Relaxed structures from a DFT study of these cases:
- rutile TiO2 with 1 Ca for Ti and 2 Ta for Ti in 16 formula units; lowest arrangement found, stress-free
- anatase TiO2 with 1 Ca for Ti and 2 Ta for Ti in 16 formula units; lowest arrangement found, stress-free
- α-PbO2-type TiO2 with 1 Ca for Ti and 2 Ta for Ti in 16 formula units; lowest arrangement found, stress-free

They can include metastable forms, forms that only their symmetry keeps from distorting, and reference structures, such as a clean host or a free molecule. Many lattices were held, and may come from another functional. Learned potentials proposed many of the starting structures, and made any amorphous part.

A crystal, started in the rutile structure (CaTa2Ti13O32), loosely relaxed in PBEsol with the lattice free:
{"group": "Cm", "cell": {"a": 11.98, "b": 13.171, "c": 8.874, "beta": 132.39}, "sites": [["Ca", "2a", 0.4942, 0, 0.9903], ["O", "2a", 0.0266, 0, 0.805], ["O", "2a", 0.0378, 0.5, 0.7844], ["O", "2a", 0.2239, 0, 0.1994], ["O", "2a", 0.2448, 0.5, 0.2056], ["O", "2a", 0.2477, 0, 0.7901], ["O", "2a", 0.2839, 0.5, 0.8016], ["O", "2a", 0.4614, 0, 0.2075], ["O", "2a", 0.4801, 0.5, 0.1978], ["O", "4b", 0.0008, 0.4009, 0.4998], ["O", "4b", 0.0011, 0.3335, 0.0009], ["O", "4b", 0.0025, 0.1477, 0.0004], ["O", "4b", 0.0296, 0.2475, 0.3064], ["O", "4b", 0.2236, 0.2512, 0.6949], ["O", "4b", 0.2451, 0.4013, 0.4911], ["O", "4b", 0.2518, 0.3473, 0.0002], ["O", "4b", 0.254, 0.1525, 0.0018], ["O", "4b", 0.2554, 0.0964, 0.5109], ["O", "4b", 0.2786, 0.247, 0.3062], ["O", "4b", 0.4735, 0.2522, 0.695], ["O", "4b", 0.4991, 0.4009, 0.4979], ["Ta", "2a", 0.2539, 0.5, 0.9952], ["Ta", "2a", 0.3726, 0.5, 0.5024], ["Ti", "2a", 0.0069, 0, 0.0076], ["Ti", "2a", 0.1091, 0.5, 0.4904], ["Ti", "2a", 0.1293, 0, 0.5139], ["Ti", "2a", 0.2533, 0, 0.0076], ["Ti", "2a", 0.3685, 0, 0.5003], ["Ti", "4b", 0.1175, 0.2438, 0], ["Ti", "4b", 0.2401, 0.249, 0.5], ["Ti", "4b", 0.3706, 0.2476, 0], ["Ti", "4b", 0.4903, 0.248, 0.4997]]}

A crystal, started in the rutile structure (CaTa2Ti13O32), loosely relaxed in PBEsol with the lattice free:
{"group": "Cm", "cell": {"a": 11.976, "b": 13.169, "c": 8.874, "beta": 132.41}, "sites": [["Ca", "2a", 0.2606, 0.5, 0.5168], ["O", "2a", 0.0094, 0, 0.7174], ["O", "2a", 0.0115, 0.5, 0.3007], ["O", "2a", 0.0364, 0, 0.3034], ["O", "2a", 0.213, 0.5, 0.715], ["O", "2a", 0.2342, 0, 0.6991], ["O", "2a", 0.2792, 0, 0.3034], ["O", "2a", 0.2898, 0.5, 0.293], ["O", "2a", 0.4756, 0, 0.6991], ["O", "4b", 0.0047, 0.1528, 0.5001], ["O", "4b", 0.0067, 0.3475, 0.5012], ["O", "4b", 0.0093, 0.4023, 0.0099], ["O", "4b", 0.0325, 0.2526, 0.807], ["O", "4b", 0.2263, 0.2471, 0.1958], ["O", "4b", 0.2544, 0.3335, 0.5012], ["O", "4b", 0.2554, 0.1006, 0.0023], ["O", "4b", 0.2554, 0.4017, 0.0056], ["O", "4b", 0.2554, 0.1477, 0.5016], ["O", "4b", 0.283, 0.2489, 0.8073], ["O", "4b", 0.4777, 0.2522, 0.1953], ["O", "4b", 0.4986, 0.4035, 0.9906], ["Ta", "2a", 0.0058, 0, 0.4971], ["Ta", "2a", 0.379, 0, 0.0093], ["Ti", "2a", 0.0041, 0.5, 0.5065], ["Ti", "2a", 0.1202, 0, 0.0006], ["Ti", "2a", 0.1317, 0.5, 0.0042], ["Ti", "2a", 0.2585, 0, 0.4969], ["Ti", "2a", 0.37, 0.5, 0.9942], ["Ti", "4b", 0.1243, 0.2523, 0.5009], ["Ti", "4b", 0.2445, 0.2515, 0.0018], ["Ti", "4b", 0.371, 0.2437, 0.5009], ["Ti", "4b", 0.4946, 0.2509, 0.0006]]}

A crystal, started in the rutile structure (CaTa2Ti13O32), loosely relaxed in PBEsol with the lattice free:
{"group": "Cm", "cell": {"a": 11.972, "b": 13.163, "c": 8.872, "beta": 132.39}, "sites": [["Ca", "2a", 0.2548, 0, 0.5141], ["O", "2a", 0.0027, 0.5, 0.7132], ["O", "2a", 0.0053, 0, 0.2974], ["O", "2a", 0.0296, 0.5, 0.2992], ["O", "2a", 0.2076, 0, 0.7136], ["O", "2a", 0.2275, 0.5, 0.6967], ["O", "2a", 0.2738, 0.5, 0.3018], ["O", "2a", 0.2832, 0, 0.2902], ["O", "2a", 0.4692, 0.5, 0.6964], ["O", "4b", 0.004, 0.0985, 0.0071], ["O", "4b", 0.0256, 0.2477, 0.8041], ["O", "4b", 0.2192, 0.2533, 0.1926], ["O", "4b", 0.2475, 0.1665, 0.4981], ["O", "4b", 0.2485, 0.3522, 0.4991], ["O", "4b", 0.2499, 0.0987, 0.0024], ["O", "4b", 0.2501, 0.4004, 0.0003], ["O", "4b", 0.2757, 0.251, 0.8045], ["O", "4b", 0.4706, 0.2478, 0.1922], ["O", "4b", 0.4938, 0.0962, 0.9874], ["O", "4b", 0.497, 0.1528, 0.4967], ["O", "4b", 0.4998, 0.3474, 0.4986], ["Ta", "2a", 0.3793, 0.5, 0.0061], ["Ta", "2a", 0.4994, 0, 0.4921], ["Ti", "2a", 0.1215, 0.5, 0.996], ["Ti", "2a", 0.1345, 0, 0.0011], ["Ti", "2a", 0.2544, 0.5, 0.4949], ["Ti", "2a", 0.3737, 0, 0.9915], ["Ti", "2a", 0.499, 0.5, 0.5036], ["Ti", "4b", 0.0079, 0.2502, 0.9992], ["Ti", "4b", 0.1192, 0.2479, 0.4989], ["Ti", "4b", 0.2576, 0.2487, 0.9993], ["Ti", "4b", 0.3661, 0.2563, 0.4994]]}

A crystal, started in the rutile structure (1 Ca, 32 O, 2 Ta and 13 Ti atoms), loosely relaxed in PBEsol with the lattice free:
48
Lattice="4.6321 4.6331 5.9793 4.6384 4.6376 -5.9875 -4.6501 4.6555 -5.9827" pbc="T T T"
O 0.94 8.341 -10.494
Ti 0.041 9.219 -9.093
O -1.398 7.846 -9.02
O 1.432 10.691 -9.014
Ti 2.298 6.939 -7.517
O 0.892 8.383 -7.489
Ti -2.317 6.956 -7.405
O 3.298 7.948 -6.289
O 1.358 6.009 -6.226
Ti -0.004 9.261 -6.064
O -3.211 6.064 -6.012
Ti 4.576 9.228 -5.984
O 3.226 12.492 -6.016
O 0.954 3.778 -4.519
O 3.867 5.417 -4.524
O -0.872 5.604 -4.519
Ca 2.366 7.015 -4.534
O 5.48 8.338 -4.514
O 0.767 8.516 -4.524
O 3.687 10.13 -4.514
Ti 2.305 11.59 -4.425
O -1.417 3.235 -3.043
Ta -0.007 4.643 -3.018
Ti 4.63 9.281 -3.035
O 6.031 10.683 -3.041
O 1.365 6.017 -2.827
O 3.313 7.965 -2.785
O 0.934 3.729 -1.522
O 3.735 5.545 -1.528
O -0.921 5.585 -1.522
O 0.892 8.388 -1.531
O 5.555 8.371 -1.517
O 3.72 10.206 -1.516
Ta 2.339 6.988 -1.448
Ti 6.937 6.967 -1.426
Ti 4.684 9.337 -0.111
O 3.204 3.238 -0.029
O 1.392 6.044 0.034
O 6.046 6.071 -0.033
O 3.234 7.886 0.056
O 3.686 5.585 1.476
Ti 2.285 6.923 1.511
Ti 2.301 2.318 1.562
O 3.191 3.246 2.947
Ti 4.574 4.675 2.878
O 6.036 6.077 2.953
O 3.726 5.539 4.477
Ti 4.603 4.641 5.908

A crystal, started in the rutile structure (1 Ca, 32 O, 2 Ta and 13 Ti atoms), loosely relaxed in PBEsol with the lattice free:
48
Lattice="4.6304 4.6285 5.987 4.6286 4.6314 -5.9879 -4.6572 4.6583 -5.9892" pbc="T T T"
O 0.829 8.341 -10.494
Ti -0.066 9.202 -8.947
O 0.882 8.372 -7.5
Ti 2.374 6.887 -7.434
O 1.382 6.093 -5.988
O 3.217 7.834 -5.99
Ti 0.058 9.205 -5.997
Ti -0.065 4.738 -5.901
Ti 4.646 9.213 -5.902
O 0.749 3.878 -4.496
O 3.673 5.502 -4.503
O -0.967 5.603 -4.509
Ti 2.387 6.875 -4.49
O 5.551 8.336 -4.512
O 0.924 8.436 -4.502
O 3.83 10.063 -4.497
O 6.017 6.032 -3.079
O -1.446 3.256 -2.987
O 1.392 6.086 -3.01
O 3.206 7.841 -3.012
Ti 0.085 9.256 -2.977
O 6.036 10.674 -2.997
Ti 0.013 4.656 -2.94
Ti 4.568 9.294 -2.937
O 3.269 3.288 -2.766
Ti 2.377 6.886 -1.551
Ta 6.924 6.951 -1.579
Ti 2.289 2.322 -1.48
O 0.883 3.754 -1.53
O -0.924 5.558 -1.509
O 3.696 5.564 -1.521
O 0.877 8.367 -1.499
O 5.509 8.385 -1.515
O 3.702 10.187 -1.53
O 5.942 5.971 -0.242
O 7.905 7.934 -0.222
O 1.392 1.408 0.014
O 3.223 3.234 0.013
O 1.417 6.033 -0.017
O 3.178 7.893 -0.024
Ti -0.017 9.233 -0.03
Ti 2.298 2.324 1.42
O 3.768 5.579 1.484
Ta 2.347 6.92 1.492
Ca 6.912 6.935 1.503
O 3.229 3.242 2.913
O 5.958 5.979 3.242
O 3.691 5.555 4.484

A crystal, started in the rutile structure (1 Ca, 32 O, 2 Ta and 13 Ti atoms), relaxed in PBEsol with the lattice free:
48
Lattice="4.6238 4.6303 5.9869 4.631 4.6264 -5.9894 -4.6539 4.6564 -5.9839" pbc="T T T"
O 0.913 8.378 -10.485
Ti 0.011 9.179 -9.031
Ti 2.39 6.893 -7.552
O 0.833 8.353 -7.479
O 1.428 6.039 -6.007
O 3.189 7.901 -6.007
Ti 0.004 9.269 -6.048
O 0.892 3.758 -4.466
O -0.911 5.564 -4.484
O 3.725 5.567 -4.483
Ta 2.34 6.941 -4.5
O 0.9 8.376 -4.487
O 5.518 8.389 -4.482
O 3.713 10.191 -4.468
O 3.292 3.299 -3.25
Ti -0.008 4.629 -3.051
Ti 4.609 9.328 -3.054
O -1.443 3.25 -2.989
O 1.388 6.085 -2.975
O 3.227 7.859 -2.972
Ti 0.057 9.335 -3.012
O 6.056 10.692 -2.987
O 6.032 6.038 -2.924
Ca 2.325 2.341 -1.515
O 0.766 3.884 -1.499
O 3.682 5.51 -1.489
O -0.957 5.609 -1.49
Ti 2.376 6.9 -1.454
O 5.563 8.342 -1.488
O 0.927 8.449 -1.502
O 3.837 10.068 -1.5
Ti 6.945 6.965 -1.439
Ti -0.06 4.738 -0.103
Ti 4.661 9.218 -0.104
O 6.03 6.046 -0.025
O 1.391 6.102 -0.005
O 3.225 7.84 -0.007
O 7.863 7.871 -0.026
Ti 0.066 9.239 -0.024
O 1.335 1.357 0.219
O 3.299 3.328 0.228
O 3.694 5.577 1.506
Ti 2.383 6.893 1.483
Ti 6.944 6.971 1.466
Ta 2.316 2.34 1.562
O 5.97 5.995 2.743
O 3.234 3.254 3.068
O 3.766 5.597 4.49

A crystal, started in the rutile structure (1 Ca, 32 O, 2 Ta and 13 Ti atoms), relaxed in r2SCAN+rVV10 with the lattice free:
48
Lattice="4.6192 4.622 6.0054 4.6225 4.6211 -6.0073 -4.6429 4.6448 -6.0046" pbc="T T T"
O 0.919 8.358 -10.519
Ti 0.006 9.167 -9.044
Ti 2.374 6.895 -7.571
O 0.839 8.332 -7.504
Ti -0.001 9.257 -6.054
O 1.431 6.028 -6.026
O 3.187 7.887 -6.027
O 0.894 3.75 -4.484
O -0.903 5.55 -4.511
O 3.72 5.557 -4.504
Ta 2.334 6.933 -4.513
O 0.905 8.358 -4.507
O 5.513 8.375 -4.506
O 3.713 10.171 -4.486
O 3.29 3.294 -3.257
O -1.438 3.244 -3.002
Ti -0.005 4.62 -3.043
O 1.388 6.073 -2.991
O 3.228 7.843 -2.988
Ti 0.05 9.325 -3.014
Ti 4.609 9.307 -3.048
O 6.052 10.671 -3.001
O 6.025 6.029 -2.942
Ca 2.321 2.335 -1.522
O 0.767 3.876 -1.506
O 3.678 5.499 -1.501
O -0.95 5.595 -1.499
Ti 2.362 6.901 -1.457
O 5.558 8.328 -1.498
O 0.936 8.427 -1.508
O 3.838 10.048 -1.506
Ti 6.935 6.957 -1.446
Ti -0.055 4.725 -0.09
Ti 4.654 9.206 -0.088
O 6.024 6.037 -0.027
O 1.392 6.089 -0.008
O 3.226 7.825 -0.011
O 7.853 7.858 -0.028
Ti 0.069 9.22 -0.014
O 1.337 1.352 0.215
O 3.296 3.318 0.223
O 3.692 5.567 1.504
Ti 2.371 6.893 1.491
Ti 6.934 6.958 1.472
Ta 2.314 2.333 1.56
O 5.963 5.982 2.753
O 3.233 3.246 3.067
O 3.765 5.588 4.5

A crystal, started in the rutile structure (1 Ca, 32 O, 2 Ta and 13 Ti atoms), relaxed in LDA with the lattice free:
48
Lattice="4.5914 4.5933 5.9408 4.5934 4.593 -5.9421 -4.6028 4.6043 -5.9406" pbc="T T T"
O 0.932 8.289 -10.406
O -1.326 7.873 -9.164
Ti 0.006 9.113 -8.94
O 1.386 10.588 -8.846
Ti 2.332 6.879 -7.49
O 0.858 8.267 -7.422
O 1.427 5.98 -5.969
O 3.179 7.833 -5.969
O 3.209 12.412 -5.97
O -0.879 5.5 -4.468
O 3.706 5.514 -4.458
Ta 2.314 6.897 -4.465
O 0.906 8.298 -4.458
O 5.481 8.318 -4.466
O 0.901 3.72 -4.438
O 3.699 10.096 -4.439
O -1.416 3.217 -2.97
Ti 0.007 4.581 -2.992
O 1.387 6.023 -2.951
Ti 4.592 9.238 -2.994
O 6.02 10.597 -2.97
O 3.219 7.79 -2.95
Ca 2.31 2.314 -1.51
O 0.778 3.837 -1.484
O -0.928 5.546 -1.49
O 3.663 5.463 -1.493
O 5.53 8.271 -1.491
O 0.944 8.352 -1.497
O 3.822 9.979 -1.485
Ti 2.325 6.883 -1.443
Ti 6.899 6.905 -1.43
Ti -0.039 4.682 -0.067
Ti 4.638 9.136 -0.067
Ti 4.589 4.611 -0.046
O 1.389 6.042 -0.008
O 5.987 5.997 -0.029
O 3.217 7.771 -0.009
Ti 0.058 9.166 -0.028
O 1.333 1.333 0.206
O 3.28 3.294 0.211
Ta 2.306 2.311 1.542
O 3.673 5.528 1.482
Ti 2.331 6.878 1.474
Ti 6.898 6.906 1.454
O 5.929 5.944 2.721
O 3.219 3.228 3.037
Ti 4.636 4.67 2.953
O 3.745 5.546 4.457

A crystal, started in the columbite structure (1 Ca, 32 O, 2 Ta and 13 Ti atoms), loosely relaxed in PBEsol with the lattice free:
48
Lattice="4.6044 5.5535 0.0309 4.598 -5.5482 0.037 -0.0733 0.0054 -9.8955" pbc="T T T"
O 3.268 -3.458 -9.489
O 3.467 -0.678 -9.476
O 3.271 2.122 -9.474
O 8.116 -0.635 -9.444
Ti 2.186 -1.794 -8.656
Ti 4.531 -4.54 -8.612
Ti 6.844 -1.759 -8.618
Ti 4.505 0.949 -8.62
O 5.693 -0.541 -8.035
O 0.957 -0.623 -7.825
O 5.698 2.122 -7.81
O 5.741 -3.354 -7.72
O 3.085 -2.24 -7.149
O 3.452 0.769 -7.075
O 8.102 0.672 -6.954
O 3.271 3.495 -6.986
Ti 6.825 1.853 -6.269
Ca 4.578 -1.056 -6.18
Ti 2.26 1.876 -6.196
Ti 4.573 4.57 -6.176
O 1.035 0.646 -5.359
O 5.811 3.491 -5.297
O 5.699 0.738 -5.232
O 5.987 -2.276 -5.105
O 3.349 -3.353 -4.575
O 8.155 -0.612 -4.466
O 3.409 2.132 -4.51
O 3.436 -0.569 -4.303
Ta 4.584 -4.521 -3.686
Ti 2.267 -1.782 -3.675
Ti 6.924 -1.811 -3.634
Ta 4.613 0.955 -3.649
O 1.011 -0.634 -2.858
O 5.88 -3.449 -2.765
O 5.648 -0.677 -2.81
O 5.88 2.138 -2.797
O 3.363 -2.106 -2.052
O 3.552 0.669 -1.96
O 8.137 0.669 -2.025
O 3.389 3.42 -2.016
Ti 4.58 -1.022 -1.16
Ti 4.583 4.554 -1.178
Ti 2.32 1.805 -1.123
Ti 6.867 1.811 -1.122
O 5.862 -2.122 -0.362
O 1.049 0.666 -0.356
O 5.632 0.675 -0.433
O 5.843 3.414 -0.396

A crystal, started in the columbite structure (CaTa2Ti13O32), loosely relaxed in PBEsol with the lattice free:
{"group": "C2", "cell": {"a": 9.211, "b": 11.113, "c": 9.887, "beta": 90.77}, "sites": [["Ca", "2b", 0, 0.4037, 0.5], ["O", "4c", 0.1108, 0.9434, 0.6668], ["O", "4c", 0.1116, 0.9415, 0.164], ["O", "4c", 0.1131, 0.0602, 0.9129], ["O", "4c", 0.1133, 0.0595, 0.4163], ["O", "4c", 0.1135, 0.5608, 0.9243], ["O", "4c", 0.1151, 0.4385, 0.164], ["O", "4c", 0.1217, 0.5672, 0.409], ["O", "4c", 0.1239, 0.4488, 0.6893], ["O", "4c", 0.127, 0.6925, 0.6671], ["O", "4c", 0.1302, 0.196, 0.6602], ["O", "4c", 0.133, 0.8078, 0.9179], ["O", "4c", 0.1352, 0.3087, 0.917], ["O", "4c", 0.1369, 0.8148, 0.4138], ["O", "4c", 0.137, 0.1875, 0.1626], ["O", "4c", 0.1406, 0.6923, 0.1623], ["O", "4c", 0.1575, 0.2965, 0.3992], ["Ta", "4c", 0.0035, 0.586, 0.2481], ["Ti", "2a", 0, 0.4058, 0], ["Ti", "2a", 0, 0.91, 0], ["Ti", "2b", 0, 0.9126, 0.5], ["Ti", "4c", 0.0003, 0.0901, 0.2508], ["Ti", "4c", 0.2422, 0.8375, 0.7512], ["Ti", "4c", 0.2424, 0.1673, 0.4977], ["Ti", "4c", 0.2443, 0.1621, 0.0011], ["Ti", "4c", 0.2461, 0.8399, 0.2486]]}

A crystal, started in the columbite structure (1 Ca, 32 O, 2 Ta and 13 Ti atoms), loosely relaxed in PBEsol with the lattice free:
48
Lattice="4.6046 5.5532 -0.0286 4.5951 -5.5454 -0.0289 0.0621 -0.0003 -9.9071" pbc="T T T"
O 3.402 2.116 -9.559
O 3.372 -3.424 -9.473
O 3.618 -0.631 -9.549
O 8.183 -0.614 -9.524
Ti 6.935 -1.764 -8.764
Ti 4.722 1.002 -8.781
Ti 4.566 -4.579 -8.694
Ta 2.356 -1.777 -8.671
O 5.929 2.126 -7.952
O 5.874 -3.424 -7.861
O 5.726 -0.624 -7.93
O 1.087 -0.624 -7.83
O 3.437 -2.073 -7.064
O 3.629 0.691 -7.131
O 8.205 0.683 -7.104
O 3.353 3.427 -7.069
Ti 4.736 -0.915 -6.228
Ta 2.337 1.768 -6.216
Ti 6.971 1.81 -6.192
Ti 4.591 4.559 -6.187
O 5.784 3.346 -5.661
O 5.915 -2.14 -5.411
O 5.775 0.664 -5.42
O 1.113 0.589 -5.311
O 3.752 -0.478 -4.775
O 3.432 -3.529 -4.658
O 8.172 -0.708 -4.594
O 3.39 2.14 -4.567
Ca 2.316 -1.715 -3.761
Ti 4.622 0.92 -3.761
Ti 6.938 -1.802 -3.71
Ti 4.588 -4.579 -3.642
O 5.863 -3.419 -2.921
O 5.638 -0.693 -2.936
O 5.812 2.033 -2.858
O 0.865 -0.509 -2.737
O 3.519 0.609 -2.158
O 8.068 0.68 -2.103
O 3.332 3.426 -2.086
O 3.441 -2.199 -1.875
Ti 4.609 -0.986 -1.307
Ti 6.853 1.849 -1.342
Ti 4.551 4.629 -1.278
Ti 2.29 1.762 -1.236
O 5.875 -2.109 -0.446
O 1.03 0.697 -0.369
O 5.642 0.686 -0.446
O 5.823 3.473 -0.438

A crystal, started in the columbite structure (1 Ca, 32 O, 2 Ta and 13 Ti atoms), loosely relaxed in PBEsol with the lattice free:
48
Lattice="4.6094 5.5613 0.0283 4.5972 -5.5512 0.0343 -0.0675 0.0053 -9.8949" pbc="T T T"
O 3.102 -3.25 -9.626
O 8.01 -0.688 -9.501
O 3.503 -0.613 -9.461
O 3.268 2.13 -9.502
Ta 4.557 1 -8.654
Ca 4.525 -4.466 -8.57
Ti 2.297 -1.799 -8.624
Ti 6.81 -1.817 -8.553
O 5.592 -0.615 -7.789
O 5.847 2.11 -7.771
O 1.063 -0.738 -7.73
O 6.009 -3.253 -7.623
O 3.373 -2.142 -7.035
O 3.525 0.661 -6.981
O 3.412 3.472 -6.996
O 8.014 0.588 -6.691
Ti 4.595 4.611 -6.182
Ti 4.551 -0.974 -6.099
Ti 6.873 1.802 -6.081
Ti 2.308 1.868 -6.133
O 5.841 -2.052 -5.281
O 1.043 0.727 -5.335
O 5.584 0.683 -5.29
O 5.849 3.482 -5.29
O 3.318 -3.394 -4.503
O 3.524 -0.633 -4.543
O 3.343 2.181 -4.484
O 8.154 -0.629 -4.412
Ti 4.593 -4.524 -3.741
Ti 2.247 -1.778 -3.749
Ti 6.908 -1.742 -3.702
Ti 4.585 1.037 -3.659
O 1.022 -0.633 -2.941
O 5.803 2.186 -2.861
O 5.81 -3.412 -2.847
O 5.625 -0.634 -2.826
O 3.308 -2.059 -2.088
O 3.557 0.688 -2.054
O 3.302 3.467 -2.084
O 8.144 0.723 -2.037
Ti 4.606 -1.003 -1.263
Ti 2.259 1.826 -1.297
Ti 6.918 1.899 -1.229
Ta 4.568 4.643 -1.211
O 1.128 0.611 -0.6
O 5.654 0.67 -0.394
O 5.774 3.469 -0.354
O 5.802 -2.127 -0.325

A crystal, started in the columbite structure (CaTa2Ti13O32), loosely relaxed in PBEsol with the lattice free:
{"group": "C2", "cell": {"a": 9.21, "b": 11.124, "c": 9.875, "beta": 90.24}, "sites": [["Ca", "2b", 0, 0.0907, 0.5], ["O", "4c", 0.1098, 0.5563, 0.164], ["O", "4c", 0.112, 0.5565, 0.6656], ["O", "4c", 0.1125, 0.9384, 0.923], ["O", "4c", 0.1127, 0.4411, 0.4152], ["O", "4c", 0.1143, 0.4391, 0.9136], ["O", "4c", 0.1144, 0.06, 0.1634], ["O", "4c", 0.1174, 0.9323, 0.4041], ["O", "4c", 0.1245, 0.8094, 0.6679], ["O", "4c", 0.1272, 0.049, 0.6891], ["O", "4c", 0.1298, 0.3024, 0.661], ["O", "4c", 0.1335, 0.6913, 0.9194], ["O", "4c", 0.1359, 0.1896, 0.917], ["O", "4c", 0.1373, 0.6859, 0.4161], ["O", "4c", 0.1377, 0.8089, 0.1633], ["O", "4c", 0.1378, 0.3112, 0.1625], ["O", "4c", 0.1568, 0.2, 0.3984], ["Ta", "4c", 0.2488, 0.8342, 0.5034], ["Ti", "2a", 0, 0.0896, 0], ["Ti", "2a", 0, 0.5882, 0], ["Ti", "2b", 0, 0.5858, 0.5], ["Ti", "4c", 0.0012, 0.9134, 0.2422], ["Ti", "4c", 0.0013, 0.41, 0.2422], ["Ti", "4c", 0.2447, 0.658, 0.7548], ["Ti", "4c", 0.2464, 0.8369, 0.0019], ["Ti", "4c", 0.249, 0.1572, 0.7546]]}

A crystal, started in the columbite structure (CaTa2Ti13O32), relaxed in PBEsol with the lattice free:
{"group": "C2", "cell": {"a": 9.204, "b": 11.094, "c": 9.903, "beta": 90.79}, "sites": [["Ca", "2a", 0, 0.0945, 0], ["O", "4c", 0.1096, 0.556, 0.1672], ["O", "4c", 0.1106, 0.5574, 0.6646], ["O", "4c", 0.1108, 0.9394, 0.4227], ["O", "4c", 0.1151, 0.4403, 0.4135], ["O", "4c", 0.1159, 0.0618, 0.6636], ["O", "4c", 0.1168, 0.4414, 0.9172], ["O", "4c", 0.1206, 0.9318, 0.9063], ["O", "4c", 0.1244, 0.8103, 0.1681], ["O", "4c", 0.1244, 0.0503, 0.1895], ["O", "4c", 0.1319, 0.3013, 0.1598], ["O", "4c", 0.1326, 0.6926, 0.42], ["O", "4c", 0.1352, 0.1904, 0.4146], ["O", "4c", 0.1372, 0.6867, 0.9173], ["O", "4c", 0.1373, 0.8097, 0.6645], ["O", "4c", 0.1408, 0.3105, 0.66], ["O", "4c", 0.1567, 0.204, 0.8969], ["Ta", "4c", 0.0008, 0.4078, 0.7516], ["Ti", "2a", 0, 0.59, 0], ["Ti", "2b", 0, 0.0906, 0.5], ["Ti", "2b", 0, 0.5907, 0.5], ["Ti", "4c", 0.0043, 0.9162, 0.7492], ["Ti", "4c", 0.2382, 0.8327, 0.0093], ["Ti", "4c", 0.239, 0.8374, 0.504], ["Ti", "4c", 0.2472, 0.6631, 0.2529], ["Ti", "4c", 0.2479, 0.1601, 0.2517]]}

A crystal, started in the columbite structure (CaTa2Ti13O32), loosely relaxed in r2SCAN+rVV10 with the lattice free:
{"group": "C2", "cell": {"a": 9.201, "b": 11.09, "c": 9.91, "beta": 90.81}, "sites": [["Ca", "2a", 0, 0.0964, 0], ["O", "4c", 0.1097, 0.5554, 0.1671], ["O", "4c", 0.111, 0.5568, 0.6644], ["O", "4c", 0.1112, 0.9399, 0.4224], ["O", "4c", 0.1153, 0.4405, 0.4128], ["O", "4c", 0.1163, 0.0614, 0.6634], ["O", "4c", 0.1169, 0.4417, 0.9168], ["O", "4c", 0.1212, 0.933, 0.9066], ["O", "4c", 0.1233, 0.8098, 0.1677], ["O", "4c", 0.1251, 0.0498, 0.1887], ["O", "4c", 0.1311, 0.3007, 0.159], ["O", "4c", 0.1322, 0.6929, 0.4201], ["O", "4c", 0.1348, 0.1909, 0.4142], ["O", "4c", 0.1371, 0.6871, 0.9174], ["O", "4c", 0.1371, 0.8094, 0.6647], ["O", "4c", 0.1406, 0.3104, 0.6594], ["O", "4c", 0.1564, 0.2049, 0.8955], ["Ta", "4c", 0.0011, 0.4069, 0.7518], ["Ti", "2a", 0, 0.5898, 0], ["Ti", "2b", 0, 0.0908, 0.5], ["Ti", "2b", 0, 0.5904, 0.5], ["Ti", "4c", 0.0044, 0.9162, 0.7496], ["Ti", "4c", 0.2377, 0.8329, 0.009], ["Ti", "4c", 0.2389, 0.8376, 0.5043], ["Ti", "4c", 0.2466, 0.6628, 0.253], ["Ti", "4c", 0.248, 0.1595, 0.2516]]}

A crystal, started in the columbite structure (CaTa2Ti13O32), loosely relaxed in LDA with the lattice free:
{"group": "C2", "cell": {"a": 9.133, "b": 10.973, "c": 9.827, "beta": 90.92}, "sites": [["Ca", "2a", 0, 0.0957, 0], ["O", "4c", 0.1096, 0.5556, 0.1673], ["O", "4c", 0.1103, 0.9398, 0.4228], ["O", "4c", 0.1107, 0.5568, 0.6653], ["O", "4c", 0.1149, 0.4405, 0.4134], ["O", "4c", 0.1162, 0.0613, 0.6631], ["O", "4c", 0.1169, 0.4427, 0.9179], ["O", "4c", 0.1206, 0.9332, 0.9066], ["O", "4c", 0.124, 0.8091, 0.1683], ["O", "4c", 0.1242, 0.0498, 0.1889], ["O", "4c", 0.1327, 0.6924, 0.4205], ["O", "4c", 0.1328, 0.3009, 0.1581], ["O", "4c", 0.1351, 0.191, 0.4136], ["O", "4c", 0.1372, 0.809, 0.6654], ["O", "4c", 0.1378, 0.6872, 0.9178], ["O", "4c", 0.1416, 0.31, 0.6585], ["O", "4c", 0.1542, 0.2057, 0.8951], ["Ta", "4c", 0.0017, 0.4063, 0.7522], ["Ti", "2a", 0, 0.5896, 0], ["Ti", "2b", 0, 0.0902, 0.5], ["Ti", "2b", 0, 0.5892, 0.5], ["Ti", "4c", 0.0037, 0.9172, 0.7493], ["Ti", "4c", 0.2376, 0.8326, 0.0092], ["Ti", "4c", 0.239, 0.8367, 0.505], ["Ti", "4c", 0.2463, 0.6633, 0.2532], ["Ti", "4c", 0.2487, 0.1608, 0.2511]]}
